Relaxed surfaces of TaP7Ag24O32 (I23)

Miller indices refer to the conventional cell with roughly a = 12.1 Å. A slab's termination, or an adsorbate's site, needn't be the most stable one. Unless it was free, the lattice is the bulk crystal's, which may come from another functional.

A (110) slab (48 Ag, 64 O, 14 P and 2 Ta atoms), relaxed in r2SCAN with the first 67 atoms held:
128
Lattice="10.4719 0 0 -3.4906 9.873 0 0 0 32.0054" pbc="T T F"
Ag 9.493 2.553 11.7
Ag 2.688 7.396 11.695
Ag 0.839 4.919 11.774
O 6.36 8.995 12.329
O 2.974 4.206 12.583
O 8.148 4.365 12.586
O 1.399 9.146 12.581
Ag 6.002 6.734 12.714
Ag -0.757 8.047 12.713
Ag 2.734 1.898 12.837
Ag 6.179 3.105 12.783
Ta 0 0 13.85
O 1.863 0 13.85
P 5.414 0 13.85
O 6.962 0 13.85
O -0.621 1.757 13.85
P 3.491 4.936 13.85
P -1.805 5.104 13.85
O -0.251 5.098 13.845
O 2.972 6.398 13.85
O -2.321 6.564 13.85
O 4.89 1.462 13.855
O 5.041 4.935 13.85
Ag 0.878 3.21 14.863
Ag 0.868 6.86 14.917
Ag 7.839 1.968 14.987
Ag 4.348 7.904 14.986
O 2.975 4.206 15.117
O 8.157 4.368 15.119
O 1.399 9.137 15.114
O 6.36 8.995 15.371
Ag 4.358 2.43 15.925
Ag 6.077 5 16.005
Ag -0.757 9.801 16
Ag -2.612 7.391 16.123
O 1.17 1.654 16.716
O 6.463 1.737 16.859
O -0.516 6.673 16.859
Ag -0.904 4.303 16.992
O 4.666 6.59 16.998
Ag 9.493 0.586 17.136
Ag 2.587 5.506 17.102
Ag 2.688 9.245 17.072
P 1.686 2.384 17.98
O 3.239 2.383 17.988
O 1.175 3.851 17.983
P 6.981 2.468 18.125
O 8.532 2.469 18.126
O 6.465 3.931 18.124
P 0 7.405 18.125
O 1.551 7.405 18.124
O -0.517 8.867 18.126
P 5.177 7.321 18.27
O 6.73 7.329 18.267
O 4.658 8.785 18.262
Ag 4.369 4.209 19.114
Ag -2.652 9.211 19.148
Ag 4.329 0.68 19.178
O 1.167 1.659 19.252
Ag 7.849 5.519 19.258
O 6.465 1.736 19.391
O -0.518 6.674 19.391
O 4.661 6.591 19.534
Ag 0.857 4.937 20.127
Ag -0.802 2.46 20.245
Ag 2.512 7.49 20.25
Ag 4.329 9.856 20.325
Ag 4.389 3.117 8.088
Ag 7.164 5.362 8.052
O 4.678 6.269 8.265
O 6.251 1.578 8.414
O -0.555 6.267 8.434
O 0.786 1.717 8.543
Ag 2.784 5.327 8.81
Ag 9.657 0.348 8.856
Ag 2.359 9.323 8.867
Ag -0.955 4.243 8.955
O 4.711 8.664 9.171
P 5.164 7.201 9.4
O 6.717 7.177 9.439
O 1.532 7.356 9.38
O -0.65 8.637 9.398
O 8.413 2.468 9.455
P -0.023 7.24 9.502
O 3.108 2.032 9.584
P 6.872 2.351 9.594
O 6.269 3.794 9.607
P 1.587 2.324 9.685
O 1.397 3.887 9.655
Ag -2.479 9.027 10.624
Ag 4.02 0.396 10.809
Ag 4.426 4.183 10.847
Ag 7.858 5.796 10.825
O 4.61 6.686 10.761
O 6.534 1.653 10.935
O -0.346 6.659 10.93
O 1.105 1.792 11.07
Ag 4.426 9.83 11.482
O 2.826 4.186 20.884
O 6.407 9.019 21.033
Ag 2.478 1.764 21.129
Ag 6.189 3.308 21.133
O 8.597 4.301 21.064
Ag -1.03 8.035 21.129
O 1.264 9.142 21.09
Ag 6.171 6.485 21.357
O 4.6 1.604 22.019
P 5.113 0.178 22.303
O 9.959 1.316 22.323
P 6.913 9.708 22.326
O -1.995 9.667 22.367
O 6.652 0.204 22.494
P -1.532 4.898 22.47
O -0.053 5.403 22.452
O 5.205 4.657 22.595
Ta 3.381 4.762 22.58
O 7.989 6.088 22.71
O 2.895 6.562 22.801
Ag 7.696 2.006 23.107
Ag 4.475 7.966 23.139
Ag 0.689 2.921 23.272
Ag 0.686 7.301 23.254
O 8.825 3.798 23.537
O 6.375 8.96 23.565
O 0.918 9.491 23.577
O 2.633 3.667 23.912
Ag 3.04 1.474 23.992
Ag -1.974 7.832 24

A (110) slab (48 Ag, 64 O, 14 P and 2 Ta atoms), relaxed in r2SCAN with the first 65 atoms held:
128
Lattice="10.4719 0 0 -3.4906 9.873 0 0 0 31.8823" pbc="T T F"
Ag 4.329 9.856 11.651
O 2.87 4.058 12.205
O 8.381 4.21 12.458
O 6.465 9.143 12.46
O 1.167 9.302 12.463
Ag 2.512 1.798 12.591
Ag 6.224 3.11 12.59
Ag 6.224 6.835 12.714
Ag -0.802 8.041 12.66
P 0 0 13.727
P 5.177 0.168 13.727
O 6.73 0.161 13.722
O 9.954 1.462 13.727
O 4.661 1.628 13.727
P -1.567 4.936 13.727
O -0.019 4.936 13.727
Ta 3.491 4.936 13.727
O 5.354 4.936 13.727
O -2.091 6.399 13.732
O 2.87 6.693 13.727
O -1.94 9.872 13.727
Ag 4.369 8.146 14.74
Ag 7.849 1.924 14.794
Ag 0.857 2.967 14.863
Ag 0.857 6.905 14.864
O 8.381 4.201 14.991
O 6.465 9.143 14.994
O 1.175 9.305 14.996
O 2.87 4.058 15.248
Ag 7.849 7.367 15.802
Ag 2.587 0.063 15.882
Ag 6.224 4.865 15.877
Ag 4.369 2.454 16
O 4.661 6.591 16.592
O 6.465 1.736 16.736
O -0.518 6.674 16.736
O 1.175 1.653 16.875
Ag -0.802 4.308 16.949
Ag 2.587 9.239 16.869
Ag 9.568 0.57 16.979
Ag 2.512 5.522 17.013
P 5.177 7.321 17.857
O 6.73 7.319 17.865
O 4.666 8.788 17.86
P 6.981 2.468 18.002
O 8.532 2.469 18.001
O 6.465 3.93 18.003
P 0 7.405 18.002
O 1.551 7.406 18.003
O -0.516 8.867 18.001
P 1.686 2.384 18.147
O 3.239 2.392 18.144
O 1.167 3.848 18.139
Ag 4.329 4.274 19.025
Ag -2.612 9.145 18.991
Ag 4.358 0.582 19.135
Ag 7.82 5.616 19.055
O 4.658 6.596 19.129
O 6.463 1.738 19.268
O -0.517 6.673 19.268
O 1.17 1.654 19.411
Ag 7.839 0.001 20.004
Ag 9.493 2.553 20.127
Ag 2.688 7.396 20.122
Ag 0.839 4.919 20.202
Ag -2.621 8.197 8.052
O 0.946 1.31 8.214
O 6.381 1.31 8.381
O -0.916 6.509 8.371
O 4.283 6.522 8.496
Ag 9.609 0.355 8.772
Ag -1.164 4.354 8.75
Ag 2.641 5.221 8.755
Ag 2.356 9.169 8.778
O 1.138 3.714 8.998
O 1.357 7.307 9.231
P 1.582 2.235 9.261
O 3.114 2.189 9.256
O 8.464 2.405 9.293
P 6.906 2.272 9.433
O 6.307 3.69 9.354
O 6.559 7.021 9.545
P -0.172 7.259 9.497
O 4.748 8.773 9.535
P 5.022 7.227 9.621
O -0.703 8.712 9.585
Ag 4.186 0.726 10.53
Ag 4.405 3.904 10.462
O 1.069 1.811 10.689
Ag 7.504 5.354 10.667
Ag -2.528 9.205 10.747
O 6.586 1.702 10.866
O -0.426 6.535 10.854
O 4.536 6.73 11.02
Ag 1.036 4.962 11.345
Ag -0.807 2.661 11.474
Ag 2.466 7.617 11.468
O 6.326 9.176 20.816
Ag 6.094 3.317 21.02
O 2.947 4.29 21
O 8.334 4.255 21.006
Ag 6.039 6.724 20.954
Ag -0.787 8.259 20.963
O 1.685 9.239 20.981
Ag 2.699 1.804 21.097
O 8.121 6.571 21.976
O 4.727 1.534 22.167
P -1.803 5.149 22.242
P 5.404 0.126 22.313
P 3.408 4.939 22.327
O 4.967 4.915 22.403
O -0.262 5.204 22.433
O 2.912 6.409 22.373
O -1.704 9.635 22.498
Ta 6.915 9.752 22.49
O 6.923 0.353 22.553
O -0.556 1.673 22.739
Ag 4.255 7.986 23.035
Ag 1.027 3.06 23.132
Ag 0.662 7.131 23.056
Ag 7.678 2.354 23.213
O 2.858 4.145 23.541
O 7.965 4.553 23.495
O 1.266 9.233 23.485
Ag 6.44 6.38 23.85
O 6.198 8.67 23.82
Ag 2.99 1.038 23.943
Ag 5.05 3.045 23.987

A (100) slab (48 Ag, 64 O, 14 P and 2 Ta atoms), relaxed in r2SCAN with the first 44 atoms held:
128
Lattice="12.0919 0 0 0 12.0919 0 0 0 26.9662" pbc="T T F"
Ag 7.591 2.992 11.894
Ag 10.572 3.128 11.864
Ag 1.52 8.964 11.864
Ag 4.501 9.1 11.894
Ta 0 0 11.951
P 6.046 0 11.951
Ag 4.501 2.992 12.007
Ag 1.52 3.128 12.038
P 0 6.046 11.951
P 6.046 6.046 11.951
Ag 10.572 8.964 12.038
Ag 7.591 9.1 12.007
O 6.94 0.896 12.846
O 5.15 5.15 12.845
O 11.196 5.152 12.847
O 0.896 6.94 12.847
O 6.942 6.942 12.845
O 5.152 11.196 12.846
O 1.076 1.076 13.026
O 11.016 11.016 13.026
Ag 3.128 0.087 13.47
Ag 9.037 5.989 13.496
Ag 3.054 6.102 13.496
Ag 8.964 12.005 13.47
O 10.066 2.026 13.977
O 8.276 3.823 13.979
O 3.816 8.268 13.979
O 2.026 10.066 13.977
O 4.017 2.23 14.173
O 2.223 4.017 14.181
O 9.869 8.074 14.181
O 8.074 9.862 14.173
P 9.172 2.92 14.871
Ag 0.056 4.501 14.942
Ag 6.133 4.526 14.868
Ag 5.959 7.566 14.868
Ag 12.035 7.591 14.942
P 2.92 9.172 14.871
Ag 6.102 1.545 15.005
Ag 5.989 10.547 15.005
Ag 0.087 1.52 15.079
P 3.126 3.126 15.076
P 8.966 8.966 15.076
Ag 12.005 10.572 15.079
Ag 9.056 0.191 7.829
O 9.582 2.225 7.83
O 2.51 9.867 7.83
Ag 3.035 11.901 7.829
O 3.743 1.774 8.058
O 7.784 4.044 8.07
O 4.308 8.047 8.07
O 8.349 10.318 8.058
O 1.46 2.849 8.299
O 10.632 9.243 8.299
Ag 11.736 1.429 8.584
Ag 0.356 10.663 8.584
Ag 5.753 4.401 8.742
Ag 6.339 7.691 8.742
P 8.726 3.108 8.805
P 3.366 8.983 8.805
Ag 5.855 1.579 8.901
P 2.877 2.778 8.91
O 3.582 4.151 8.889
O 8.51 7.941 8.889
P 9.215 9.313 8.91
Ag 6.237 10.512 8.901
Ag 11.925 4.067 9.352
Ag 0.167 8.025 9.352
O 7.895 2.122 9.714
O 9.713 3.913 9.709
O 2.379 8.179 9.709
O 4.197 9.969 9.714
O 2.798 2.243 10.36
Ag 3.155 5.943 10.391
Ag 8.937 6.149 10.391
O 9.294 9.849 10.36
Ag 8.992 0.137 10.648
Ag 3.1 11.954 10.648
O 11.067 1.084 10.824
O 1.024 11.008 10.824
O 5.149 0.899 11.077
O 6.945 5.15 11.068
O 0.941 5.198 11.053
O 5.147 6.942 11.068
O 11.151 6.894 11.053
O 6.943 11.192 11.077
O 8.278 2.03 15.755
O 10.046 3.853 15.774
O 2.046 8.239 15.774
O 3.813 10.062 15.755
O 2.243 2.237 15.97
O 4.005 4.071 15.954
O 8.087 8.02 15.954
O 9.849 9.855 15.97
Ag 9.186 5.964 16.282
Ag 2.905 6.128 16.282
Ag 3.004 0.039 16.921
Ag 9.088 12.053 16.921
O 7.039 4.866 17.045
O 5.052 7.226 17.045
O 5.106 0.862 17.103
O 11.157 0.867 17.103
O 0.935 11.225 17.103
O 6.986 11.23 17.103
O 0.779 5.024 17.21
O 11.312 7.068 17.21
Ag 7.328 2.829 17.859
Ag 10.517 3.011 17.919
Ag 1.575 9.081 17.919
Ag 4.764 9.263 17.859
P 0 0 18.05
P 6.046 0 18.042
Ag 1.228 2.945 18.026
Ag 4.467 2.916 18.024
Ag 10.864 9.147 18.026
Ag 7.625 9.176 18.024
P 0 6.046 18.092
Ta 6.046 6.046 18.094
O 0.853 0.969 18.869
O 6.895 0.97 18.869
O 11.062 5.253 18.946
O 1.03 6.839 18.946
O 5.197 11.122 18.869
O 11.238 11.123 18.869
O 4.834 5.026 19.094
Ag 2.903 5.848 19.135
Ag 9.189 6.244 19.135
O 7.258 7.065 19.094

A (211) slab (72 Ag, 96 O, 21 P and 3 Ta atoms), relaxed in r2SCAN with the first 80 atoms held:
192
Lattice="10.4719 0 0 0 17.1005 0 0 0 29.5819" pbc="T T F"
O 1.175 4.418 12.18
O 1.167 12.688 12.177
O 6.465 4.276 12.259
O 6.465 12.824 12.259
O 2.87 1.521 12.386
O 2.87 15.579 12.386
O 8.381 1.269 12.538
Ag 4.369 3.286 12.537
O 2.975 7.283 12.535
O 2.974 9.817 12.535
O 8.381 15.837 12.529
Ag 9.568 5.408 12.631
Ag 4.329 11.803 12.603
Ag 9.669 13.878 12.637
O 8.157 7.281 12.697
O 8.148 9.814 12.694
Ag 0.839 10.626 13.247
Ag 6.224 14.95 13.193
Ta 3.491 0 13.265
O 5.354 0 13.265
P 8.905 0 13.265
O 10.453 0 13.265
Ag 0.857 2.273 13.266
Ag 6.077 6.395 13.328
O 5.041 8.55 13.264
P 3.491 8.55 13.265
P 8.667 8.55 13.433
O 10.221 8.555 13.426
Ag 7.849 3.143 13.847
Ag 2.587 5.298 13.835
Ag 7.82 11.773 13.944
Ag 2.512 13.814 13.85
O 2.972 8.55 14.726
O 8.381 17.095 14.727
O 4.661 2.866 14.919
O 4.666 5.402 14.918
O 8.151 8.55 14.892
O 4.658 11.699 14.924
O 4.661 14.235 14.919
O 2.87 0 15.022
O 9.954 3.009 15.002
O 9.956 5.541 15.001
O 9.955 11.56 15.001
O 9.954 14.091 15.002
Ag 6.002 9.686 15.062
Ag 6.224 1.013 15.163
Ag 0.868 7.483 15.189
Ag 0.857 15.963 15.233
P 5.177 4.13 15.649
P 5.177 12.971 15.649
O 6.73 12.963 15.648
O 6.73 4.133 15.657
P 0 4.275 15.733
O 1.551 4.276 15.733
Ag 7.86 6.277 15.719
Ag 2.688 10.705 15.725
P 0 12.825 15.733
O 1.551 12.824 15.734
Ag 7.849 15.025 15.695
Ag 2.512 2.15 15.818
Ag 4.348 7.414 16.232
Ag 9.669 1.067 16.37
Ag 9.715 9.688 16.375
Ag 4.369 16.087 16.475
O 4.658 4.138 17.113
O 4.666 12.968 17.116
O 9.955 4.274 17.195
O 9.956 12.826 17.195
O 6.36 7.029 17.323
O 6.36 10.072 17.323
O 6.465 1.267 17.471
Ag 7.82 3.252 17.539
O 1.399 7.286 17.466
O 1.399 9.819 17.475
Ag 7.86 11.837 17.474
O 6.465 15.834 17.471
O 1.167 1.264 17.63
Ag 2.688 5.328 17.573
Ag 2.587 13.958 17.568
O 1.175 15.831 17.633
O 9.323 9.918 7.226
O 9.391 0.859 7.53
O 9.252 6.763 7.461
Ag 6.981 6.393 7.681
O 4.178 16.143 7.66
O 4.805 7.371 7.757
O 4.846 9.967 7.778
O 10.095 15.517 7.79
O 1.319 8.377 7.927
O 4.911 1.468 7.996
Ag 10.324 2.794 8.121
Ta 9.984 8.377 8.101
Ag 10.329 11.626 8.171
Ag 5.105 14.164 8.151
O 1.235 0.297 8.341
Ag 7.685 10.737 8.394
P 10.234 16.936 8.356
P 4.991 0.042 8.548
P 5.183 8.662 8.518
Ag 7.658 1.713 8.592
Ag 2.806 6.696 8.551
Ag 2.418 15.263 8.636
O 6.46 16.66 8.571
O 6.718 8.614 8.787
Ag 9.313 5.368 9.066
Ag 4.158 11.496 9.086
Ag 9.277 14.116 9.146
Ag 4.131 2.974 9.271
Ag 2.31 9.408 9.832
O 1.05 3.278 9.929
O 4.459 8.657 9.915
O 9.734 16.954 9.852
O 4.423 0.001 10.015
O 6.365 5.404 9.992
O 1.247 5.793 10.017
O 9.71 8.48 9.956
O 1.151 11.439 9.987
O 6.391 13.932 9.984
O 1.228 13.959 9.976
O 6.576 2.898 10.128
O 6.546 11.428 10.148
Ag 2.232 1.036 10.192
Ag 7.53 16.14 10.419
Ag 7.541 7.515 10.544
O 3.215 4.351 10.67
P 1.664 4.471 10.701
O 3.256 12.642 10.7
P 1.698 12.695 10.717
Ag 9.709 2.045 10.83
P 6.975 4.239 10.788
O 8.536 4.323 10.806
P 6.973 12.761 10.797
O 8.53 12.859 10.775
Ag 4.408 14.884 10.847
Ag 4.508 6.466 10.89
Ag 9.467 10.582 10.886
Ag 0.783 15.943 11.295
Ag 6.041 1.187 11.476
Ag 0.806 7.607 11.491
Ag 5.958 9.691 11.509
P 6.966 0.002 18.205
Ag 4.188 2.124 18.23
Ag 9.541 6.364 18.192
P 1.889 8.549 18.211
Ta 6.921 8.553 18.236
O 8.781 8.536 18.277
O 3.436 8.566 18.305
Ag 4.278 10.828 18.256
Ag 9.439 14.936 18.272
O 8.51 17.094 18.285
P 1.674 -0.002 18.358
O 3.219 0.022 18.436
Ag 5.841 5.308 18.828
Ag 0.801 11.792 18.812
Ag 5.951 13.776 18.84
Ag 0.724 3.264 18.908
O 8.127 4.779 19.25
O 2.939 3.832 19.318
O 3.002 12.431 19.289
O 8.17 13.259 19.267
O 6.375 0.029 19.675
O 1.279 8.51 19.671
O 1.083 17.06 19.826
O 6.228 8.625 20.008
Ag 9.641 9.858 20.008
Ag 9.579 1.275 20.062
Ag 4.4 15.81 20.067
Ag 4.266 7.284 20.172
Ag 6.119 2.287 20.355
Ag 0.909 6.299 20.373
Ag 0.87 14.795 20.46
O 5.054 4.176 20.638
P 8.688 4.342 20.648
O 10.236 4.464 20.611
Ag 6.05 10.828 20.598
O 10.289 12.893 20.59
P 3.501 4.228 20.727
P 3.504 12.83 20.725
O 5.055 12.75 20.725
P 8.739 12.834 20.668
Ag 2.051 10.174 20.835
Ag 7.243 15.461 20.821
Ag 1.965 1.615 20.945
O 8.331 2.846 20.886
O 8.341 11.357 20.942
O 3.086 5.691 21.043
Ag 7.077 6.9 20.983
O 3.107 14.307 20.989
O 8.088 5.245 21.726
O 2.891 11.863 21.739
O 8.189 13.807 21.712
O 2.971 3.245 21.77

A (310) slab (72 Ag, 96 O, 21 P and 3 Ta atoms), relaxed in r2SCAN with the first 89 atoms held:
192
Lattice="12.0919 0 0 -6.0459 19.1189 0 0 0 28.7375" pbc="T T F"
Ag 7.591 6.755 11.667
O 8.276 4.514 11.796
Ag 1.52 6.576 11.751
Ag -1.52 6.741 11.806
O 2.223 4.262 11.917
O 3.823 10.626 11.942
O -0.896 13.948 11.855
O 5.15 13.951 11.854
O 7.122 1.361 11.954
O 0.894 1.133 12.068
Ag 0.056 3.386 12.134
Ag -3.128 17.705 12.071
Ag 6.133 3.448 12.182
O -2.23 10.756 12.19
Ag 3.128 17.65 12.236
P 2.92 9.494 12.505
P 0 0 12.635
Ta 6.046 0 12.635
P 8.966 9.624 12.764
Ag 9.174 1.469 13.033
O 3.816 8.363 13.079
Ag 0.087 15.671 13.087
Ag 6.102 15.733 13.135
Ag 2.918 1.414 13.198
O -5.152 17.986 13.201
O -2.223 8.493 13.327
O 1.076 17.758 13.315
O -0.896 5.168 13.415
O 5.15 5.171 13.414
O -3.823 14.857 13.352
Ag 4.526 12.378 13.463
Ag 7.566 12.543 13.518
O 2.23 14.605 13.473
O 2.029 10.068 13.64
Ag 1.545 12.364 13.602
Ag -1.545 12.471 13.638
O 11.198 0.566 13.768
O 8.072 10.19 13.895
O -2.026 16.556 13.916
O 4.97 0.68 13.995
Ag 9.037 4.288 14.004
O 0.896 6.869 13.981
O 6.942 6.867 13.979
Ag 5.959 8.984 14.027
Ag -0.056 9.062 14.026
O 4.017 16.305 14.047
Ag 3.054 4.252 14.111
P 0 5.736 14.546
P 6.046 5.736 14.546
P -2.92 15.425 14.481
P 3.126 15.165 14.611
Ag 3.054 7.22 14.982
O -2.029 14.285 15.046
Ag -0.056 2.409 15.066
Ag 5.959 2.487 15.065
O 0.896 4.603 15.111
O 6.942 4.604 15.113
Ag 9.037 7.184 15.089
O 4.97 10.791 15.098
O 8.072 1.282 15.198
O 4.02 14.034 15.177
O -0.894 10.905 15.325
O 2.029 1.403 15.453
Ag 4.501 18.119 15.455
Ag -4.501 18.226 15.49
O -3.816 15.985 15.62
Ag 1.52 18.047 15.575
Ag -1.52 18.212 15.63
O -0.896 6.303 15.678
O 5.15 6.301 15.679
O 2.223 15.733 15.741
O 9.869 2.979 15.766
O 7.122 12.832 15.778
Ag 2.918 10.057 15.895
O 0.894 12.604 15.891
O 3.816 3.108 16.013
Ag 0.056 14.858 15.958
Ag 6.133 14.919 16.006
Ag -2.918 10.002 16.06
P 8.966 1.847 16.328
P 0 11.471 16.458
Ta 6.046 11.471 16.458
P 2.92 1.977 16.588
O 9.862 0.715 16.903
Ag 6.133 8.023 16.911
Ag -2.918 12.941 16.856
Ag 0.056 8.085 16.958
O 0.894 10.338 17.025
Ag 2.918 12.886 17.021
O -1.103 7.179 7.624
O 5.097 7.191 7.835
O 1.05 9.357 8.18
O 1.683 17.118 8.173
Ag 9.009 6.578 8.31
O 7.058 8.803 8.315
O 3.783 18.622 8.405
Ag 3.217 6.681 8.654
Ag 0.052 11.092 8.723
P 6.119 7.722 8.846
Ta 0.017 7.92 8.837
P 2.742 17.685 9.066
Ag 3.186 9.423 9.345
Ag 7.805 1.418 9.44
O 8.237 3.542 9.434
O 2.092 3.634 9.431
O 7 6.504 9.355
O 1.221 6.578 9.414
Ag 8.947 9.13 9.431
Ag 6.146 4.275 9.502
Ag 0.059 4.514 9.537
O 5.143 12.884 9.583
O -0.99 12.695 9.661
Ag 10.426 0.989 9.824
Ag 0.973 1.71 9.865
O 3.52 16.605 9.892
Ag 5.215 1.448 10.002
O 0.659 14.617 9.967
Ag 0.108 16.801 10.009
O 10.113 5.06 10.118
O 5.306 8.29 10.081
O 6.949 14.65 10.21
O 1.987 18.564 10.196
O -1.094 8.461 10.259
Ag -3.044 12.007 10.298
Ag 3.132 12.386 10.32
O 4.191 4.663 10.374
Ag 5.745 16.523 10.366
P 9.148 3.968 10.628
P -0.036 13.453 10.647
P 3.004 3.721 10.685
P 6.036 13.465 10.67
Ag 6.046 10.294 10.824
O 3.488 2.293 11.036
O 9.995 2.755 11.128
Ag -3.037 14.692 11.146
O 7.023 12.344 11.202
O 1.032 12.429 11.17
Ag 2.711 15.05 11.246
O -1.119 18.431 11.274
O 1.994 8.936 11.393
Ag -0.041 10.251 11.478
O 5.195 18.538 11.49
Ag 4.522 6.7 11.569
O 8.063 9.041 11.661
O -0.133 16.998 16.942
O 7.08 10.012 16.958
O 3.62 8.093 17.112
O 3.823 0.894 17.204
O 8.204 6.713 17.243
Ag 10.556 4.561 17.288
O 8.022 2.392 17.44
Ag 7.659 4.564 17.43
Ag 4.376 4.831 17.368
O 5.135 16.609 17.404
Ag 6.083 1.022 17.532
O 1.93 2.557 17.647
Ag 1.513 4.72 17.609
O -0.868 12.026 17.594
Ag -0.011 1.309 17.735
O 4.86 12.052 17.813
O -4.882 17.954 17.804
Ag -3.76 15.343 17.906
O -2.139 8.352 18.014
Ag 3.1 15.907 17.989
O 1.698 6.818 18.19
P 3.065 7.496 18.42
P 9.102 7.118 18.467
P 0.157 17.041 18.481
P 5.921 17.412 18.511
Ag -2.882 17.841 18.534
Ag 3.926 10.395 18.696
Ag -0.362 14.055 18.731
O 1.044 15.802 18.826
O 0.908 18.366 18.78
O 9.981 5.961 18.894
Ag 3.005 18.575 18.893
O 4.077 6.437 18.979
O 7.986 11.803 18.98
O 5.134 18.656 18.966
O -2.608 13.813 19.096
Ag -1.862 10.107 19.169
Ag 0.833 9.612 19.273
O -1.138 16.967 19.277
Ag 6.091 6.937 19.444
Ag 7.467 9.723 19.383
O 2.906 8.658 19.453
O 8.123 7.563 19.615
O 6.22 16.548 19.715
P -3.191 12.623 19.953
O -2.011 11.749 20.438
Ag 7.125 14.862 20.417
O -3.982 13.185 21.129
